Relaxed structures from a DFT study of the reaction F* + H* → HF(g) (recombinative desorption) at an atom of a step's edge and the lower terrace's nearest (Si-F and C-H) on otherwise H-covered 4H-SiC(000-1) with bilayer steps

They can include metastable forms and reference structures, such as a clean host or a free molecule. Learned potentials proposed many of the starting structures, and made any amorphous part.

A slab (C80FH71Si80), relaxed in r2SCAN+rVV10 with the first 96 atoms held:
232
Lattice="12.2996 0 0 0 21.3035 0 0 0 20" pbc="T T F"
H 0 0 6
H 3.075 0 6
H 6.15 0 6
H 9.225 0 6
H 1.537 2.663 6
H 4.612 2.663 6
H 7.687 2.663 6
H 10.762 2.663 6
H 0 5.326 6
H 3.075 5.326 6
H 6.15 5.326 6
H 9.225 5.326 6
H 1.537 7.989 6
H 4.612 7.989 6
H 7.687 7.989 6
H 10.762 7.989 6
H 0 10.652 6
H 3.075 10.652 6
H 6.15 10.652 6
H 9.225 10.652 6
H 1.537 13.315 6
H 4.612 13.315 6
H 7.687 13.315 6
H 10.762 13.315 6
H 0 15.978 6
H 3.075 15.978 6
H 6.15 15.978 6
H 9.225 15.978 6
H 1.537 18.641 6
H 4.612 18.641 6
H 7.687 18.641 6
H 10.762 18.641 6
Si 0 0 7.49
Si 3.075 0 7.49
Si 6.15 0 7.49
Si 9.225 0 7.49
Si 1.537 2.663 7.49
Si 4.612 2.663 7.49
Si 7.687 2.663 7.49
Si 10.762 2.663 7.49
Si 0 5.326 7.49
Si 3.075 5.326 7.49
Si 6.15 5.326 7.49
Si 9.225 5.326 7.49
Si 1.537 7.989 7.49
Si 4.612 7.989 7.49
Si 7.687 7.989 7.49
Si 10.762 7.989 7.49
Si 0 10.652 7.49
Si 3.075 10.652 7.49
Si 6.15 10.652 7.49
Si 9.225 10.652 7.49
Si 1.537 13.315 7.49
Si 4.612 13.315 7.49
Si 7.687 13.315 7.49
Si 10.762 13.315 7.49
Si 0 15.978 7.49
Si 3.075 15.978 7.49
Si 6.15 15.978 7.49
Si 9.225 15.978 7.49
Si 1.537 18.641 7.49
Si 4.612 18.641 7.49
Si 7.687 18.641 7.49
Si 10.762 18.641 7.49
C 0 1.775 8.117
C 3.075 1.775 8.117
C 6.15 1.775 8.117
C 9.225 1.775 8.117
C 1.537 4.438 8.117
C 4.612 4.438 8.117
C 7.687 4.438 8.117
C 10.762 4.438 8.117
C 0 7.101 8.117
C 3.075 7.101 8.117
C 6.15 7.101 8.117
C 9.225 7.101 8.117
C 1.537 9.764 8.117
C 4.612 9.764 8.117
C 7.687 9.764 8.117
C 10.762 9.764 8.117
C 0 12.427 8.117
C 3.075 12.427 8.117
C 6.15 12.427 8.117
C 9.225 12.427 8.117
C 1.537 15.09 8.117
C 4.612 15.09 8.117
C 7.687 15.09 8.117
C 10.762 15.09 8.117
C 0 17.753 8.117
C 3.075 17.753 8.117
C 6.15 17.753 8.117
C 9.225 17.753 8.117
C 1.537 20.416 8.117
C 4.612 20.416 8.117
C 7.687 20.416 8.117
C 10.762 20.416 8.117
Si 0 1.779 10.002
Si 3.075 1.779 10.002
Si 6.15 1.78 10.003
Si 9.225 1.779 10.002
Si 1.538 4.441 9.998
Si 4.612 4.441 9.998
Si 7.688 4.441 9.998
Si 10.762 4.441 9.998
Si 0 7.103 10
Si 3.075 7.102 10
Si 6.15 7.098 10.002
Si 9.224 7.101 10
Si 1.537 9.76 10
Si 4.61 9.76 9.999
Si 7.689 9.76 9.999
Si 10.762 9.76 10
Si 0 12.422 9.998
Si 3.074 12.422 9.998
Si 6.15 12.423 9.998
Si 9.225 12.422 9.998
Si 1.537 15.089 10.008
Si 4.612 15.089 10.008
Si 7.687 15.089 10.008
Si 10.762 15.089 10.008
Si 0 17.747 10.014
Si 3.075 17.747 10.014
Si 6.15 17.747 10.014
Si 9.225 17.747 10.014
Si 1.538 20.422 9.986
Si 4.613 20.423 9.986
Si 7.687 20.422 9.986
Si 10.762 20.422 9.986
C 1.537 0.889 10.59
C 4.612 0.889 10.591
C 7.687 0.889 10.591
C 10.762 0.889 10.591
C 0 3.555 10.591
C 3.075 3.554 10.591
C 6.15 3.555 10.591
C 9.225 3.554 10.591
C 1.537 6.216 10.583
C 4.611 6.215 10.582
C 7.689 6.215 10.582
C 10.762 6.216 10.583
C 0 8.874 10.632
C 3.075 8.873 10.632
C 6.15 8.872 10.642
C 9.225 8.874 10.632
C 1.538 11.533 10.63
C 4.612 11.533 10.629
C 7.687 11.533 10.629
C 10.762 11.533 10.63
C 0 14.194 10.628
C 3.075 14.194 10.629
C 6.15 14.194 10.629
C 9.225 14.194 10.629
C 0 19.537 10.567
C 3.075 19.537 10.567
C 6.15 19.537 10.567
C 9.225 19.537 10.567
C 1.537 16.866 10.664
C 4.613 16.866 10.664
C 7.687 16.866 10.664
C 10.762 16.866 10.664
H 1.538 0.883 11.692
H 4.613 0.883 11.692
H 7.687 0.884 11.692
H 10.762 0.883 11.692
H 0 3.558 11.692
H 3.076 3.559 11.692
H 6.15 3.561 11.692
H 9.224 3.558 11.692
H 1.538 6.2 11.682
H 4.618 6.2 11.68
H 7.682 6.2 11.68
H 10.762 6.2 11.682
H 0 19.584 11.661
H 3.075 19.584 11.661
H 6.15 19.584 11.661
H 9.225 19.584 11.661
Si 0 8.868 12.513
Si 3.073 8.865 12.513
Si 6.15 8.902 12.507
Si 9.226 8.865 12.513
Si 1.537 11.516 12.52
Si 4.611 11.519 12.518
Si 7.688 11.519 12.518
Si 10.763 11.516 12.52
Si 0 14.173 12.516
Si 3.075 14.173 12.517
Si 6.15 14.174 12.517
Si 9.225 14.174 12.517
Si 1.537 16.842 12.564
Si 4.612 16.842 12.564
Si 7.687 16.843 12.564
Si 10.762 16.842 12.564
H 0 7.467 13.039
H 3.066 7.466 13.037
H 9.233 7.466 13.038
F 6.15 7.402 13.116
C 1.538 9.737 13.121
C 4.615 9.735 13.12
C 7.684 9.735 13.119
C 10.761 9.737 13.121
C 0 12.398 13.116
C 3.075 12.397 13.117
C 6.15 12.398 13.116
C 9.225 12.397 13.117
C 1.537 15.049 13.115
C 4.612 15.049 13.115
C 7.687 15.05 13.115
C 10.762 15.049 13.115
C 0 17.6 13.313
C 3.075 17.6 13.313
C 6.15 17.6 13.313
C 9.225 17.6 13.313
H 0 18.69 13.3
H 3.075 18.69 13.298
H 6.149 18.691 13.298
H 9.225 18.691 13.299
H 1.538 9.739 14.221
H 4.623 9.741 14.219
H 7.676 9.742 14.219
H 10.762 9.739 14.22
H 0 12.405 14.217
H 3.075 12.404 14.217
H 6.15 12.405 14.217
H 9.224 12.404 14.217
H 1.537 15.038 14.216
H 4.612 15.038 14.216
H 7.688 15.038 14.216
H 10.762 15.038 14.216
H 0 17.3 14.37
H 3.074 17.301 14.37
H 6.149 17.302 14.37
H 9.225 17.302 14.37

A slab (C80H72Si80), relaxed in r2SCAN+rVV10 with the first 96 atoms held:
232
Lattice="12.2996 0 0 0 21.3035 0 0 0 20" pbc="T T F"
H 0 0 6
H 3.075 0 6
H 6.15 0 6
H 9.225 0 6
H 1.537 2.663 6
H 4.612 2.663 6
H 7.687 2.663 6
H 10.762 2.663 6
H 0 5.326 6
H 3.075 5.326 6
H 6.15 5.326 6
H 9.225 5.326 6
H 1.537 7.989 6
H 4.612 7.989 6
H 7.687 7.989 6
H 10.762 7.989 6
H 0 10.652 6
H 3.075 10.652 6
H 6.15 10.652 6
H 9.225 10.652 6
H 1.537 13.315 6
H 4.612 13.315 6
H 7.687 13.315 6
H 10.762 13.315 6
H 0 15.978 6
H 3.075 15.978 6
H 6.15 15.978 6
H 9.225 15.978 6
H 1.537 18.641 6
H 4.612 18.641 6
H 7.687 18.641 6
H 10.762 18.641 6
Si 0 0 7.49
Si 3.075 0 7.49
Si 6.15 0 7.49
Si 9.225 0 7.49
Si 1.537 2.663 7.49
Si 4.612 2.663 7.49
Si 7.687 2.663 7.49
Si 10.762 2.663 7.49
Si 0 5.326 7.49
Si 3.075 5.326 7.49
Si 6.15 5.326 7.49
Si 9.225 5.326 7.49
Si 1.537 7.989 7.49
Si 4.612 7.989 7.49
Si 7.687 7.989 7.49
Si 10.762 7.989 7.49
Si 0 10.652 7.49
Si 3.075 10.652 7.49
Si 6.15 10.652 7.49
Si 9.225 10.652 7.49
Si 1.537 13.315 7.49
Si 4.612 13.315 7.49
Si 7.687 13.315 7.49
Si 10.762 13.315 7.49
Si 0 15.978 7.49
Si 3.075 15.978 7.49
Si 6.15 15.978 7.49
Si 9.225 15.978 7.49
Si 1.537 18.641 7.49
Si 4.612 18.641 7.49
Si 7.687 18.641 7.49
Si 10.762 18.641 7.49
C 0 1.775 8.117
C 3.075 1.775 8.117
C 6.15 1.775 8.117
C 9.225 1.775 8.117
C 1.537 4.438 8.117
C 4.612 4.438 8.117
C 7.687 4.438 8.117
C 10.762 4.438 8.117
C 0 7.101 8.117
C 3.075 7.101 8.117
C 6.15 7.101 8.117
C 9.225 7.101 8.117
C 1.537 9.764 8.117
C 4.612 9.764 8.117
C 7.687 9.764 8.117
C 10.762 9.764 8.117
C 0 12.427 8.117
C 3.075 12.427 8.117
C 6.15 12.427 8.117
C 9.225 12.427 8.117
C 1.537 15.09 8.117
C 4.612 15.09 8.117
C 7.687 15.09 8.117
C 10.762 15.09 8.117
C 0 17.753 8.117
C 3.075 17.753 8.117
C 6.15 17.753 8.117
C 9.225 17.753 8.117
C 1.537 20.416 8.117
C 4.612 20.416 8.117
C 7.687 20.416 8.117
C 10.762 20.416 8.117
Si 0 1.779 10.002
Si 3.076 1.779 10.002
Si 6.15 1.779 10.002
Si 9.225 1.779 10.002
Si 1.538 4.442 9.998
Si 4.613 4.441 9.998
Si 7.687 4.441 9.998
Si 10.762 4.442 9.998
Si -0.001 7.103 10
Si 3.075 7.103 10
Si 6.15 7.103 9.999
Si 9.225 7.104 10
Si 1.537 9.76 10
Si 4.612 9.76 10
Si 7.687 9.76 10
Si 10.762 9.76 10
Si 0 12.422 9.999
Si 3.075 12.421 9.999
Si 6.149 12.421 9.999
Si 9.224 12.421 9.999
Si 1.538 15.089 10.008
Si 4.613 15.089 10.008
Si 7.687 15.089 10.008
Si 10.762 15.089 10.008
Si 0 17.747 10.014
Si 3.076 17.747 10.014
Si 6.15 17.747 10.014
Si 9.225 17.747 10.014
Si 1.538 20.422 9.986
Si 4.613 20.422 9.986
Si 7.687 20.422 9.986
Si 10.762 20.423 9.986
C 1.538 0.889 10.591
C 4.613 0.889 10.591
C 7.687 0.889 10.591
C 10.763 0.889 10.591
C 0 3.555 10.591
C 3.076 3.554 10.59
C 6.15 3.554 10.591
C 9.225 3.555 10.591
C 1.537 6.216 10.582
C 4.613 6.216 10.582
C 7.687 6.217 10.583
C 10.762 6.216 10.583
C 0 8.874 10.633
C 3.074 8.873 10.633
C 6.15 8.874 10.632
C 9.225 8.874 10.632
C 1.538 11.532 10.63
C 4.612 11.532 10.63
C 7.686 11.533 10.63
C 10.762 11.532 10.63
C 0 14.195 10.628
C 3.076 14.194 10.628
C 6.15 14.194 10.629
C 9.224 14.194 10.628
C 0 19.537 10.568
C 3.075 19.537 10.567
C 6.15 19.537 10.568
C 9.225 19.537 10.567
C 1.537 16.867 10.663
C 4.613 16.866 10.664
C 7.687 16.866 10.664
C 10.762 16.867 10.664
H 1.539 0.883 11.692
H 4.612 0.884 11.692
H 7.687 0.883 11.692
H 10.763 0.884 11.692
H 0 3.559 11.692
H 3.076 3.557 11.691
H 6.15 3.557 11.692
H 9.225 3.559 11.692
H 1.537 6.2 11.682
H 4.612 6.202 11.682
H 7.686 6.202 11.683
H 10.762 6.2 11.683
H -0.001 19.584 11.662
H 3.075 19.583 11.661
H 6.151 19.584 11.662
H 9.225 19.585 11.661
Si 0 8.868 12.513
Si 3.075 8.866 12.513
Si 6.15 8.869 12.513
Si 9.224 8.868 12.513
Si 1.537 11.515 12.52
Si 4.612 11.515 12.521
Si 7.687 11.517 12.52
Si 10.763 11.516 12.52
Si 0 14.174 12.515
Si 3.075 14.172 12.516
Si 6.15 14.173 12.517
Si 9.224 14.173 12.517
Si 1.538 16.842 12.564
Si 4.612 16.842 12.564
Si 7.688 16.842 12.565
Si 10.762 16.843 12.564
H -0.001 7.467 13.039
H 3.077 7.465 13.038
H 6.151 7.468 13.042
H 9.223 7.467 13.038
C 1.538 9.735 13.121
C 4.611 9.735 13.121
C 7.687 9.737 13.121
C 10.762 9.736 13.121
C 0 12.398 13.115
C 3.074 12.397 13.117
C 6.149 12.397 13.117
C 9.225 12.397 13.117
C 1.538 15.05 13.114
C 4.612 15.049 13.115
C 7.687 15.05 13.115
C 10.762 15.05 13.113
C 0 17.6 13.313
C 3.075 17.6 13.314
C 6.15 17.6 13.313
C 9.225 17.601 13.313
H 0 18.691 13.303
H 3.076 18.69 13.302
H 6.15 18.691 13.301
H 9.224 18.691 13.303
H 1.54 9.738 14.221
H 4.609 9.738 14.22
H 7.688 9.739 14.22
H 10.762 9.737 14.22
H 0 12.408 14.216
H 3.073 12.404 14.217
H 6.148 12.404 14.218
H 9.226 12.406 14.218
H 1.539 15.039 14.215
H 4.611 15.037 14.216
H 7.688 15.038 14.216
H 10.763 15.037 14.214
H 0 17.298 14.369
H 3.075 17.298 14.37
H 6.15 17.3 14.37
H 9.225 17.3 14.37
